Relaxed surfaces of HfScSi4 (Amm2)

Miller indices refer to the conventional cell with roughly a = 3.7 Å, b = 3.7 Å, c = 14.5 Å. A slab's termination, or an adsorbate's site, needn't be the most stable one. Unless it was free, the lattice is the bulk crystal's, which may come from another functional.

A (001) slab (2 Hf, 2 Sc and 8 Si atoms), relaxed in r2SCAN with the first 6 atoms held:
12
Lattice="3.6466 0 0 0 3.6904 0 0 0 27.5335" pbc="T T F"
Sc 1.823 0 6.428
Si 0 1.845 6.973
Si 1.823 1.845 8.554
Hf 0 0 9.323
Si 1.823 0 11.441
Si 0 1.845 11.431
Sc 1.823 1.845 13.59
Si 0 0 14.39
Si 1.823 0 15.924
Hf 0 1.845 16.638
Si 0 0 18.817
Si 1.823 1.845 18.825

A (001) slab with H added as an adsorbate (1 H, 8 Hf, 8 Sc and 32 Si atoms), relaxed in r2SCAN with the first 24 atoms held:
49
Lattice="0 7.3809 0 -7.2932 -3.6904 0 0 0 27.5335" pbc="T T F"
Sc -5.47 0 6.428
Sc -1.823 0 6.428
Sc -5.47 3.69 6.428
Sc -1.823 3.69 6.428
Si -3.647 -1.845 6.973
Si -3.647 1.845 6.973
Si 0 1.845 6.973
Si 0 5.536 6.973
Si -5.47 -1.845 8.554
Si -5.47 1.845 8.554
Si -1.823 1.845 8.554
Si -1.823 5.536 8.554
Hf -3.647 0 9.323
Hf 0 0 9.323
Hf -3.647 3.69 9.323
Hf 0 3.69 9.323
Si -3.647 -1.845 11.431
Si -5.47 0 11.441
Si -1.823 0 11.441
Si -3.647 1.845 11.431
Si 0 1.845 11.431
Si -5.47 3.69 11.441
Si -1.823 3.69 11.441
Si 0 5.536 11.431
Sc -5.47 -1.846 13.587
Sc -5.47 1.845 13.602
Sc -1.833 1.845 13.596
Sc -1.814 5.536 13.596
Si -3.641 -0.026 14.394
Si -0.006 0.025 14.394
Si -3.641 3.716 14.394
Si -0.006 3.665 14.394
Si -5.47 -0.054 15.911
Si -1.823 -0.001 15.94
Si -5.47 3.743 15.913
Si -1.823 3.69 15.94
Hf -7.252 1.844 16.556
Hf -3.688 1.844 16.556
Hf -0.017 1.846 16.834
Hf -3.63 5.536 16.834
Si -5.47 1.837 18.717
Si -7.28 0.145 18.754
Si -3.66 0.145 18.754
Si -2.022 1.848 18.831
Si -7.272 3.543 18.753
Si -3.668 3.543 18.753
Si -1.625 5.539 18.831
Si -5.47 -1.852 18.948
H -5.47 -1.836 20.436

A (001) slab with H added as an adsorbate (1 H, 8 Hf, 8 Sc and 32 Si atoms), relaxed in r2SCAN with the first 24 atoms held:
49
Lattice="0 7.3809 0 -7.2932 -3.6904 0 0 0 27.5335" pbc="T T F"
Si -5.47 -1.845 6.225
Si -3.647 0 6.234
Si 0 0 6.234
Si -5.47 1.845 6.225
Si -1.823 1.845 6.225
Si -3.647 3.69 6.234
Si 0 3.69 6.234
Si -1.823 5.536 6.225
Hf -3.647 -1.845 8.409
Hf -3.647 1.845 8.409
Hf 0 1.845 8.409
Hf 0 5.536 8.409
Si -5.47 0 9.124
Si -1.823 0 9.124
Si -5.47 3.69 9.124
Si -1.823 3.69 9.124
Si -3.647 0 10.667
Si 0 0 10.667
Si -3.647 3.69 10.667
Si 0 3.69 10.667
Sc -5.47 -1.845 11.441
Sc -5.47 1.845 11.441
Sc -1.823 1.845 11.441
Sc -1.823 5.536 11.441
Si -5.469 0.005 13.606
Si -1.823 -0.001 13.6
Si -7.289 1.844 13.593
Si -3.651 1.844 13.593
Si -0.004 1.844 13.591
Si -5.47 3.683 13.606
Si -1.823 3.69 13.6
Si -3.643 5.534 13.591
Hf -7.282 -0.002 15.711
Hf -3.657 -0.002 15.711
Hf -7.282 3.687 15.711
Hf -3.657 3.688 15.711
Si -5.469 -1.848 16.495
Si -1.862 1.843 16.456
Si -1.783 5.533 16.456
Si -5.469 1.843 16.565
Si -0.055 1.843 17.97
Si -3.591 5.533 17.971
Si -7.264 1.843 18.143
Si -3.675 1.843 18.143
Sc -1.823 -0.002 18.59
Sc -1.823 3.688 18.59
Sc -5.47 -0.15 18.736
Sc -5.47 3.836 18.736
H -5.472 -1.848 19.934

A (001) slab with N added as an adsorbate (8 Hf, 1 N, 8 Sc and 32 Si atoms), relaxed in r2SCAN with the first 24 atoms held:
49
Lattice="0 7.3809 0 -7.2932 -3.6904 0 0 0 27.5335" pbc="T T F"
Si -5.47 -1.845 6.225
Si -3.647 0 6.234
Si 0 0 6.234
Si -5.47 1.845 6.225
Si -1.823 1.845 6.225
Si -3.647 3.69 6.234
Si 0 3.69 6.234
Si -1.823 5.536 6.225
Hf -3.647 -1.845 8.409
Hf -3.647 1.845 8.409
Hf 0 1.845 8.409
Hf 0 5.536 8.409
Si -5.47 0 9.124
Si -1.823 0 9.124
Si -5.47 3.69 9.124
Si -1.823 3.69 9.124
Si -3.647 0 10.667
Si 0 0 10.667
Si -3.647 3.69 10.667
Si 0 3.69 10.667
Sc -5.47 -1.845 11.441
Sc -5.47 1.845 11.441
Sc -1.823 1.845 11.441
Sc -1.823 5.536 11.441
Si -5.461 0.002 13.606
Si -1.832 -0.002 13.606
Si -3.655 1.845 13.604
Si 0 1.845 13.58
Si -5.461 3.688 13.606
Si -1.832 3.693 13.606
Si -3.638 5.536 13.604
Si 0 5.536 13.601
Hf -3.646 0 15.744
Hf -3.646 3.69 15.744
Hf 0 3.699 15.698
Hf 0 7.372 15.698
Si -5.384 -1.845 16.455
Si -1.908 1.845 16.454
Si -5.464 1.845 16.609
Si -1.829 5.536 16.609
Si 0.001 1.845 17.641
Si -3.69 1.845 18.212
Si -3.602 5.536 18.213
Si 0 5.536 18.151
Sc -5.628 -0.175 18.722
Sc -1.664 0.175 18.723
Sc -1.664 3.515 18.723
Sc -5.628 3.865 18.722
N -0.001 1.845 19.377

A (001) slab with N added as an adsorbate (8 Hf, 1 N, 8 Sc and 32 Si atoms), relaxed in r2SCAN with the first 24 atoms held:
49
Lattice="0 7.3809 0 -7.2932 -3.6904 0 0 0 27.5335" pbc="T T F"
Sc -5.47 0 6.428
Sc -1.823 0 6.428
Sc -5.47 3.69 6.428
Sc -1.823 3.69 6.428
Si -3.647 -1.845 6.973
Si -3.647 1.845 6.973
Si 0 1.845 6.973
Si 0 5.536 6.973
Si -5.47 -1.845 8.554
Si -5.47 1.845 8.554
Si -1.823 1.845 8.554
Si -1.823 5.536 8.554
Hf -3.647 0 9.323
Hf 0 0 9.323
Hf -3.647 3.69 9.323
Hf 0 3.69 9.323
Si -3.647 -1.845 11.431
Si -5.47 0 11.441
Si -1.823 0 11.441
Si -3.647 1.845 11.431
Si 0 1.845 11.431
Si -5.47 3.69 11.441
Si -1.823 3.69 11.441
Si 0 5.536 11.431
Sc -5.465 -1.836 13.588
Sc -1.823 1.837 13.595
Sc -5.474 1.854 13.588
Sc -1.823 5.542 13.615
Si -3.645 3.669 14.338
Si -0.001 3.669 14.338
Si -3.605 0.031 14.421
Si -0.041 0.031 14.421
Si -5.449 0.008 15.852
Si -1.823 3.641 15.852
Si -5.491 3.698 15.852
Si -1.823 0.038 16.082
Hf -7.277 1.801 16.507
Hf -3.663 5.491 16.507
Hf -7.245 -1.782 16.793
Hf -3.695 1.908 16.793
Si -1.823 5.149 18.5
Si -3.319 0.005 18.709
Si -0.327 0.005 18.709
Si -5.1 -1.56 18.836
Si -7.111 0.114 18.798
Si -5.84 2.131 18.836
Si -3.829 3.805 18.798
N -1.823 -0.696 19.366
Si -1.823 2.476 19.35

A (001) slab (8 Hf, 8 Sc and 32 Si atoms), relaxed in r2SCAN with the first 24 atoms held:
48
Lattice="0 7.3809 0 -7.2932 -3.6904 0 0 0 27.5335" pbc="T T F"
Si -5.47 -1.845 6.225
Si -3.647 0 6.234
Si 0 0 6.234
Si -5.47 1.845 6.225
Si -1.823 1.845 6.225
Si -3.647 3.69 6.234
Si 0 3.69 6.234
Si -1.823 5.536 6.225
Hf -3.647 -1.845 8.409
Hf -3.647 1.845 8.409
Hf 0 1.845 8.409
Hf 0 5.536 8.409
Si -5.47 0 9.124
Si -1.823 0 9.124
Si -5.47 3.69 9.124
Si -1.823 3.69 9.124
Si -3.647 0 10.667
Si 0 0 10.667
Si -3.647 3.69 10.667
Si 0 3.69 10.667
Sc -5.47 -1.845 11.441
Sc -5.47 1.845 11.441
Sc -1.823 1.845 11.441
Sc -1.823 5.536 11.441
Si -3.647 -1.845 13.587
Si -5.47 0 13.605
Si -1.824 0 13.605
Si -3.647 1.845 13.587
Si 0 1.845 13.587
Si -5.47 3.69 13.605
Si -1.824 3.691 13.605
Si 0 5.536 13.587
Hf -3.647 0 15.71
Hf 0 0 15.71
Hf -3.647 3.69 15.71
Hf 0 3.69 15.71
Si -5.469 -1.845 16.487
Si -5.47 1.845 16.488
Si -1.824 1.845 16.487
Si -1.823 5.536 16.488
Si -3.646 -1.845 18.072
Si -3.647 1.845 18.072
Si 0 1.845 18.067
Si 0 5.536 18.071
Sc -5.47 0 18.616
Sc -1.823 0 18.616
Sc -5.47 3.691 18.616
Sc -1.823 3.69 18.616

A (102) slab (3 Hf, 3 Sc and 12 Si atoms), relaxed in r2SCAN with the first 9 atoms held:
18
Lattice="3.6904 0 0 1.8452 8.1986 0 0 0 23.8372" pbc="T T F"
Si 3.69 6.266 6.223
Si 3.69 2.365 6.685
Hf 1.845 7.947 7.27
Sc 1.845 4.465 7.429
Si 1.845 1.69 8.156
Si 3.69 6.389 8.545
Si 3.69 4.27 9.516
Si 3.69 0.838 9.848
Hf 1.845 6.325 10.536
Sc 1.846 2.753 10.839
Si 1.846 0.028 11.477
Si 3.691 4.834 11.842
Si 3.691 2.677 12.838
Si 1.848 7.38 13.199
Hf 1.846 4.635 13.787
Sc 1.846 1.138 14.244
Si 3.693 6.625 14.612
Si 3.691 2.98 15.125

A (102) slab (3 Hf, 3 Sc and 12 Si atoms), relaxed in r2SCAN with the first 9 atoms held:
18
Lattice="3.6904 0 0 1.8452 8.1986 0 0 0 23.8372" pbc="T T F"
Si 3.69 2.972 6.237
Si 3.69 6.612 6.732
Sc 1.845 1.127 7.099
Hf 1.845 4.624 7.568
Si 1.845 7.371 8.141
Si 3.69 2.655 8.523
Si 3.69 4.812 9.516
Si 1.845 0.019 9.861
Sc 1.845 2.766 10.532
Hf 1.845 6.335 10.832
Si 3.69 0.832 11.439
Si 3.69 4.214 11.881
Si 3.69 6.359 12.811
Si 1.844 1.684 13.173
Sc 1.845 4.463 13.947
Hf 1.845 7.95 14.047
Si 3.69 2.361 14.641
Si 3.69 6.286 15.134

A (102) slab with H added as an adsorbate (1 H, 6 Hf, 6 Sc and 24 Si atoms), relaxed in r2SCAN with the first 18 atoms held:
37
Lattice="7.3809 0 0 1.8452 8.1986 0 0 0 23.8372" pbc="T T F"
Si 3.69 2.972 6.237
Si 7.381 2.972 6.237
Si 3.69 6.612 6.732
Si 7.381 6.612 6.732
Sc 1.845 1.127 7.099
Sc 5.536 1.127 7.099
Hf 1.845 4.624 7.568
Hf 5.536 4.624 7.568
Si 1.845 7.371 8.141
Si 5.536 7.371 8.141
Si 3.69 2.655 8.523
Si 7.381 2.655 8.523
Si 3.69 4.812 9.516
Si 7.381 4.812 9.516
Si 1.845 0.019 9.861
Si 5.536 0.019 9.861
Sc 1.845 2.766 10.532
Sc 5.536 2.766 10.532
Hf 1.845 6.333 10.824
Hf 5.534 6.337 10.821
Si 3.687 0.822 11.419
Si 7.38 0.832 11.404
Si 3.691 4.236 11.877
Si 7.379 4.248 11.871
Si 3.693 6.388 12.801
Si 7.382 6.388 12.806
Si 1.868 1.708 13.164
Si 5.514 1.71 13.165
Sc 1.858 4.507 13.95
Sc 5.523 4.513 13.955
Hf 1.844 7.993 13.999
Hf 5.538 7.988 14.036
Si 7.381 2.451 14.535
Si 3.693 2.399 14.657
Si 3.681 6.333 15.125
Si 7.387 6.331 15.13
H 7.385 1.312 15.612

A (102) slab with H added as an adsorbate (1 H, 6 Hf, 6 Sc and 24 Si atoms), relaxed in r2SCAN with the first 18 atoms held:
37
Lattice="7.3809 0 0 1.8452 8.1986 0 0 0 23.8372" pbc="T T F"
Si 3.69 6.266 6.223
Si 7.381 6.266 6.223
Si 3.69 2.365 6.685
Si 7.381 2.365 6.685
Hf 1.845 7.947 7.27
Hf 5.536 7.947 7.27
Sc 1.845 4.465 7.429
Sc 5.536 4.465 7.429
Si 1.845 1.69 8.156
Si 5.536 1.69 8.156
Si 3.69 6.389 8.545
Si 7.381 6.389 8.545
Si 3.69 4.27 9.516
Si 7.381 4.27 9.516
Si 3.69 0.838 9.848
Si 7.381 0.838 9.848
Hf 1.845 6.325 10.536
Hf 5.536 6.325 10.536
Sc 1.846 2.751 10.839
Sc 5.539 2.755 10.833
Si 1.848 0.041 11.425
Si 5.538 0.045 11.452
Si 3.691 4.805 11.833
Si 7.381 4.808 11.838
Si 7.377 2.637 12.824
Si 3.69 2.66 12.838
Si 1.814 7.372 13.188
Si 5.568 7.371 13.189
Hf 1.831 4.6 13.787
Hf 5.55 4.595 13.789
Sc 1.852 1.106 14.195
Sc 5.533 1.1 14.223
Si 3.693 6.566 14.478
Si 7.379 6.575 14.63
Si 3.69 2.947 15.13
Si 7.389 2.939 15.109
H 3.69 7.503 15.697

A (102) slab with H added as an adsorbate (1 H, 6 Hf, 6 Sc and 24 Si atoms), relaxed in r2SCAN with the first 18 atoms held:
37
Lattice="7.3809 0 0 1.8452 8.1986 0 0 0 23.8372" pbc="T T F"
Si 3.69 2.972 6.237
Si 7.381 2.972 6.237
Si 3.69 6.612 6.732
Si 7.381 6.612 6.732
Sc 1.845 1.127 7.099
Sc 5.536 1.127 7.099
Hf 1.845 4.624 7.568
Hf 5.536 4.624 7.568
Si 1.845 7.371 8.141
Si 5.536 7.371 8.141
Si 3.69 2.655 8.523
Si 7.381 2.655 8.523
Si 3.69 4.812 9.516
Si 7.381 4.812 9.516
Si 1.845 0.019 9.861
Si 5.536 0.019 9.861
Sc 1.845 2.766 10.532
Sc 5.536 2.766 10.532
Hf 1.841 6.333 10.831
Hf 5.535 6.33 10.829
Si 3.692 0.834 11.422
Si 7.371 0.839 11.421
Si 3.688 4.218 11.901
Si 7.38 4.192 11.885
Si 7.388 6.322 12.812
Si 3.688 6.371 12.828
Si 1.866 1.659 13.172
Si 5.52 1.705 13.17
Sc 1.849 4.456 13.984
Sc 5.533 4.47 13.975
Hf 1.8 7.969 13.986
Hf 5.583 7.95 13.992
Si 7.386 2.387 14.591
Si 3.693 2.32 14.674
Si 7.388 6.261 15.146
Si 3.681 6.452 15.183
H 3.677 4.927 15.501

A (102) slab with N added as an adsorbate (6 Hf, 1 N, 6 Sc and 24 Si atoms), relaxed in r2SCAN with the first 18 atoms held:
37
Lattice="7.3809 0 0 1.8452 8.1986 0 0 0 23.8372" pbc="T T F"
Si 3.69 6.266 6.223
Si 7.381 6.266 6.223
Si 3.69 2.365 6.685
Si 7.381 2.365 6.685
Hf 1.845 7.947 7.27
Hf 5.536 7.947 7.27
Sc 1.845 4.465 7.429
Sc 5.536 4.465 7.429
Si 1.845 1.69 8.156
Si 5.536 1.69 8.156
Si 3.69 6.389 8.545
Si 7.381 6.389 8.545
Si 3.69 4.27 9.516
Si 7.381 4.27 9.516
Si 3.69 0.838 9.848
Si 7.381 0.838 9.848
Hf 1.845 6.325 10.536
Hf 5.536 6.325 10.536
Sc 5.541 2.75 10.841
Sc 1.845 2.753 10.838
Si 1.848 0.014 11.517
Si 5.54 0.018 11.498
Si 3.693 4.786 11.823
Si 7.385 4.839 11.813
Si 7.391 2.687 12.827
Si 3.687 2.665 12.873
Si 1.86 7.379 13.209
Si 5.532 7.396 13.204
Hf 1.836 4.672 13.792
Hf 5.551 4.669 13.789
Sc 1.833 1.158 14.22
Sc 5.561 1.157 14.199
Si 7.384 6.645 14.639
Si 3.687 6.654 14.847
Si 7.391 3.017 15.118
N 3.703 4.945 15.162
Si 3.689 3.166 15.259

A (102) slab with N added as an adsorbate (6 Hf, 1 N, 6 Sc and 24 Si atoms), relaxed in r2SCAN with the first 18 atoms held:
37
Lattice="7.3809 0 0 1.8452 8.1986 0 0 0 23.8372" pbc="T T F"
Si 3.69 2.972 6.237
Si 7.381 2.972 6.237
Si 3.69 6.612 6.732
Si 7.381 6.612 6.732
Sc 1.845 1.127 7.099
Sc 5.536 1.127 7.099
Hf 1.845 4.624 7.568
Hf 5.536 4.624 7.568
Si 1.845 7.371 8.141
Si 5.536 7.371 8.141
Si 3.69 2.655 8.523
Si 7.381 2.655 8.523
Si 3.69 4.812 9.516
Si 7.381 4.812 9.516
Si 1.845 0.019 9.861
Si 5.536 0.019 9.861
Sc 1.845 2.766 10.532
Sc 5.536 2.766 10.532
Hf 5.535 6.324 10.83
Hf 1.841 6.33 10.859
Si 7.381 0.844 11.411
Si 3.683 0.837 11.463
Si 3.705 4.235 11.862
Si 7.359 4.228 11.868
Si 3.728 6.386 12.802
Si 7.343 6.381 12.809
Si 1.869 1.691 13.191
Si 5.518 1.715 13.185
Sc 5.529 4.437 13.949
Sc 1.843 4.475 13.915
Hf 1.849 7.999 13.975
Hf 5.53 7.95 14.104
Si 7.381 2.394 14.644
Si 3.702 2.338 14.71
Si 3.599 6.296 15.231
Si 7.477 6.313 15.228
N 1.847 6.215 15.349

A (102) slab with N added as an adsorbate (6 Hf, 1 N, 6 Sc and 24 Si atoms), relaxed in r2SCAN with the first 18 atoms held:
37
Lattice="7.3809 0 0 1.8452 8.1986 0 0 0 23.8372" pbc="T T F"
Si 3.69 2.972 6.237
Si 7.381 2.972 6.237
Si 3.69 6.612 6.732
Si 7.381 6.612 6.732
Sc 1.845 1.127 7.099
Sc 5.536 1.127 7.099
Hf 1.845 4.624 7.568
Hf 5.536 4.624 7.568
Si 1.845 7.371 8.141
Si 5.536 7.371 8.141
Si 3.69 2.655 8.523
Si 7.381 2.655 8.523
Si 3.69 4.812 9.516
Si 7.381 4.812 9.516
Si 1.845 0.019 9.861
Si 5.536 0.019 9.861
Sc 1.845 2.766 10.532
Sc 5.536 2.766 10.532
Hf 1.841 6.348 10.825
Hf 5.537 6.348 10.823
Si 3.682 0.849 11.505
Si 7.377 0.837 11.478
Si 3.688 4.286 11.826
Si 7.376 4.25 11.825
Si 3.708 6.419 12.808
Si 7.365 6.398 12.794
Si 1.842 1.629 13.19
Si 5.517 1.648 13.19
Sc 1.793 4.402 13.882
Sc 5.581 4.396 13.885
Hf 1.834 7.878 14.07
Hf 5.541 7.927 14.11
Si 7.376 2.287 14.659
Si 3.702 2.43 14.879
N 3.679 4.145 15.135
Si 7.358 6.182 15.124
Si 3.691 5.945 15.174

A (111) slab (8 Hf, 8 Sc and 32 Si atoms), relaxed in r2SCAN with the first 20 atoms held:
48
Lattice="7.5713 0 0 1.7988 10.2193 0 0 0 25.2192" pbc="T T F"
Si 7.846 2.523 10.828
Si 8.745 7.632 10.828
Hf 1.483 4.944 10.964
Hf 2.383 10.054 10.964
Sc 5.18 1.659 11.708
Sc 6.08 6.769 11.708
Si 6.38 4.082 11.842
Si 7.28 9.192 11.842
Si 2.643 0.773 12.61
Si 3.083 3.33 12.609
Si 3.542 5.883 12.61
Si 3.983 8.439 12.609
Si 6.946 0.016 13.382
Si 7.846 5.125 13.382
Hf 0.584 2.437 13.518
Hf 1.483 7.546 13.518
Sc 5.18 4.262 14.262
Sc 6.08 9.371 14.262
Si 5.481 1.575 14.397
Si 6.38 6.684 14.397
Si 1.25 4.958 8.093
Si 2.15 10.067 8.093
Si 4.319 1.855 8.5
Si 5.219 6.964 8.5
Hf 1.567 2.311 8.564
Hf 2.467 7.421 8.564
Si 6.594 1.481 8.982
Si 7.494 6.591 8.982
Sc 6.123 4.188 9.169
Sc 7.022 9.298 9.169
Si 3.065 0.65 10.173
Si 3.556 3.376 10.181
Si 3.964 5.76 10.173
Si 4.455 8.485 10.181
Si 2.193 0.911 15.062
Si 2.659 3.294 15.051
Si 3.093 6.021 15.062
Si 3.558 8.404 15.051
Hf 8.171 4.988 15.99
Hf 9.07 10.097 15.99
Si 6.933 2.543 16.089
Si 7.832 7.653 16.089
Sc 4.29 1.756 16.737
Sc 5.189 6.866 16.737
Si 3.431 4.548 16.936
Si 4.33 9.658 16.936
Si 5.762 4.172 17.308
Si 6.661 9.281 17.308

A (111) slab with H added as an adsorbate (1 H, 8 Hf, 8 Sc and 32 Si atoms), relaxed in r2SCAN with the first 26 atoms held:
49
Lattice="7.5713 0 0 1.7988 10.2193 0 0 0 25.2192" pbc="T T F"
Si 5.762 4.172 6.662
Si 6.661 9.281 6.662
Si 3.431 4.548 7.033
Si 4.33 9.658 7.033
Sc 4.29 1.756 7.232
Sc 5.189 6.866 7.232
Si 6.933 2.543 7.88
Si 7.832 7.653 7.88
Hf 8.171 4.988 7.979
Hf 9.07 10.097 7.979
Si 2.193 0.911 8.907
Si 2.659 3.294 8.918
Si 3.093 6.021 8.907
Si 3.558 8.404 8.918
Si 5.481 1.575 9.573
Si 6.38 6.684 9.573
Sc 5.18 4.262 9.707
Sc 6.08 9.371 9.707
Hf 0.584 2.437 10.451
Hf 1.483 7.546 10.451
Si 6.946 0.016 10.587
Si 7.846 5.125 10.587
Si 2.643 0.773 11.359
Si 3.083 3.33 11.36
Si 3.542 5.883 11.359
Si 3.983 8.439 11.36
Si 6.378 4.091 12.156
Si 7.269 9.207 12.161
Sc 5.208 1.661 12.328
Sc 6.112 6.761 12.281
Hf 1.464 4.972 13.02
Hf 2.367 10.065 13.035
Si 7.812 2.518 13.148
Si 8.63 7.628 13.227
Si 3.038 0.628 13.799
Si 3.553 3.464 13.776
Si 3.998 5.851 13.84
Si 4.457 8.428 13.861
Sc 6.099 4.191 14.829
Sc 7.041 9.344 14.865
Si 6.61 1.49 15.015
Si 7.302 6.652 15.091
Si 4.296 1.88 15.395
Hf 1.561 2.377 15.4
Hf 2.459 7.399 15.44
Si 1.147 5.012 15.876
Si 2.232 10.095 15.883
Si 5.189 7.638 16.003
H 5.864 8.946 16.585

A (111) slab with H added as an adsorbate (1 H, 8 Hf, 8 Sc and 32 Si atoms), relaxed in r2SCAN with the first 26 atoms held:
49
Lattice="7.5713 0 0 1.7988 10.2193 0 0 0 25.2192" pbc="T T F"
Si 1.25 4.958 6.843
Si 2.15 10.067 6.843
Si 4.319 1.855 7.25
Si 5.219 6.964 7.25
Hf 1.567 2.311 7.314
Hf 2.467 7.421 7.314
Si 6.594 1.481 7.732
Si 7.494 6.591 7.732
Sc 6.123 4.188 7.919
Sc 7.022 9.298 7.919
Si 3.065 0.65 8.923
Si 3.556 3.376 8.931
Si 3.964 5.76 8.923
Si 4.455 8.485 8.931
Si 7.846 2.523 9.578
Si 8.745 7.632 9.578
Hf 1.483 4.944 9.714
Hf 2.383 10.054 9.714
Sc 5.18 1.659 10.458
Sc 6.08 6.769 10.458
Si 6.38 4.082 10.592
Si 7.28 9.192 10.592
Si 2.643 0.773 11.36
Si 3.083 3.33 11.359
Si 3.542 5.883 11.36
Si 3.983 8.439 11.359
Si 6.941 0.017 12.133
Si 7.847 5.118 12.137
Hf 0.542 2.441 12.269
Hf 1.442 7.56 12.264
Sc 5.182 4.25 13.112
Sc 6.074 9.348 13.105
Si 5.522 1.566 13.197
Si 6.427 6.675 13.18
Si 2.193 0.956 13.806
Si 2.641 3.331 13.807
Si 3.07 6.018 13.816
Si 3.541 8.382 13.799
Hf 9.083 10.103 14.739
Hf 8.175 4.993 14.752
Si 7.896 7.663 14.834
Si 6.954 2.549 14.879
Sc 4.283 1.814 15.514
Sc 5.192 6.861 15.495
Si 4.225 9.746 15.648
Si 3.455 4.582 15.713
Si 6.669 9.335 16.03
Si 5.767 4.193 16.098
H 6.222 8.322 17.107

A (111) slab with H added as an adsorbate (1 H, 8 Hf, 8 Sc and 32 Si atoms), relaxed in r2SCAN with the first 26 atoms held:
49
Lattice="7.5713 0 0 1.7988 10.2193 0 0 0 25.2192" pbc="T T F"
Si 5.762 4.172 6.662
Si 6.661 9.281 6.662
Si 3.431 4.548 7.033
Si 4.33 9.658 7.033
Sc 4.29 1.756 7.232
Sc 5.189 6.866 7.232
Si 6.933 2.543 7.88
Si 7.832 7.653 7.88
Hf 8.171 4.988 7.979
Hf 9.07 10.097 7.979
Si 2.193 0.911 8.907
Si 2.659 3.294 8.918
Si 3.093 6.021 8.907
Si 3.558 8.404 8.918
Si 5.481 1.575 9.573
Si 6.38 6.684 9.573
Sc 5.18 4.262 9.707
Sc 6.08 9.371 9.707
Hf 0.584 2.437 10.451
Hf 1.483 7.546 10.451
Si 6.946 0.016 10.587
Si 7.846 5.125 10.587
Si 2.643 0.773 11.359
Si 3.083 3.33 11.36
Si 3.542 5.883 11.359
Si 3.983 8.439 11.36
Si 6.36 4.089 12.142
Si 7.262 9.198 12.156
Sc 5.199 1.645 12.324
Sc 6.099 6.753 12.329
Hf 2.37 10.088 13.038
Hf 1.458 4.961 13.055
Si 8.704 7.635 13.141
Si 7.768 2.532 13.174
Si 3.072 0.643 13.812
Si 3.543 3.367 13.791
Si 3.94 5.758 13.798
Si 4.433 8.486 13.823
Sc 6.074 4.181 14.802
Sc 7.012 9.291 14.824
Si 6.566 1.474 15.033
Si 7.473 6.562 14.972
Hf 1.555 2.284 15.399
Hf 2.412 7.436 15.391
Si 4.29 1.866 15.504
Si 5.181 6.913 15.487
Si 1.209 4.919 15.89
Si 2.146 10.064 15.9
H 2.29 5.857 16.685

A (111) slab with H added as an adsorbate (1 H, 8 Hf, 8 Sc and 32 Si atoms), relaxed in r2SCAN with the first 26 atoms held:
49
Lattice="7.5713 0 0 1.7988 10.2193 0 0 0 25.2192" pbc="T T F"
Si 5.762 4.172 6.662
Si 6.661 9.281 6.662
Si 3.431 4.548 7.033
Si 4.33 9.658 7.033
Sc 4.29 1.756 7.232
Sc 5.189 6.866 7.232
Si 6.933 2.543 7.88
Si 7.832 7.653 7.88
Hf 8.171 4.988 7.979
Hf 9.07 10.097 7.979
Si 2.193 0.911 8.907
Si 2.659 3.294 8.918
Si 3.093 6.021 8.907
Si 3.558 8.404 8.918
Si 5.481 1.575 9.573
Si 6.38 6.684 9.573
Sc 5.18 4.262 9.707
Sc 6.08 9.371 9.707
Hf 0.584 2.437 10.451
Hf 1.483 7.546 10.451
Si 6.946 0.016 10.587
Si 7.846 5.125 10.587
Si 2.643 0.773 11.359
Si 3.083 3.33 11.36
Si 3.542 5.883 11.359
Si 3.983 8.439 11.36
Si 6.37 4.082 12.157
Si 7.286 9.209 12.187
Sc 5.174 1.652 12.278
Sc 6.093 6.754 12.338
Hf 1.438 4.923 13.03
Hf 2.363 10.051 13.023
Si 7.665 2.475 13.18
Si 8.687 7.6 13.16
Si 3.055 0.665 13.815
Si 3.499 3.318 13.831
Si 3.932 5.697 13.815
Si 4.431 8.5 13.802
Sc 6.112 4.092 14.866
Sc 7.028 9.326 14.86
Si 7.468 6.559 15.012
Hf 1.389 2.261 15.411
Si 5.188 6.94 15.439
Hf 2.435 7.413 15.418
Si 4.103 1.849 15.609
Si 2.015 10.042 15.821
Si 1.27 4.939 15.877
Si 6.343 1.572 16.397
H 6.044 1.595 17.866

A (111) slab (8 Hf, 8 Sc and 32 Si atoms), relaxed in r2SCAN with the first 26 atoms held:
48
Lattice="7.5713 0 0 1.7988 10.2193 0 0 0 25.2192" pbc="T T F"
Si 5.762 4.172 6.662
Si 6.661 9.281 6.662
Si 3.431 4.548 7.033
Si 4.33 9.658 7.033
Sc 4.29 1.756 7.232
Sc 5.189 6.866 7.232
Si 6.933 2.543 7.88
Si 7.832 7.653 7.88
Hf 8.171 4.988 7.979
Hf 9.07 10.097 7.979
Si 2.193 0.911 8.907
Si 2.659 3.294 8.918
Si 3.093 6.021 8.907
Si 3.558 8.404 8.918
Si 5.481 1.575 9.573
Si 6.38 6.684 9.573
Sc 5.18 4.262 9.707
Sc 6.08 9.371 9.707
Hf 0.584 2.437 10.451
Hf 1.483 7.546 10.451
Si 6.946 0.016 10.587
Si 7.846 5.125 10.587
Si 2.643 0.773 11.359
Si 3.083 3.33 11.36
Si 3.542 5.883 11.359
Si 3.983 8.439 11.36
Si 6.365 4.092 12.155
Si 7.265 9.201 12.156
Sc 5.199 1.649 12.334
Sc 6.099 6.759 12.333
Hf 1.457 4.961 13.036
Hf 2.357 10.07 13.036
Si 7.785 2.519 13.163
Si 8.685 7.628 13.163
Si 3.042 0.653 13.805
Si 3.532 3.38 13.796
Si 3.943 5.764 13.804
Si 4.431 8.489 13.795
Sc 6.101 4.189 14.824
Sc 6.999 9.298 14.826
Si 6.57 1.481 15.03
Si 7.472 6.592 15.031
Hf 1.545 2.314 15.413
Hf 2.446 7.425 15.414
Si 4.293 1.859 15.48
Si 5.194 6.969 15.479
Si 1.233 4.956 15.899
Si 2.131 10.067 15.898
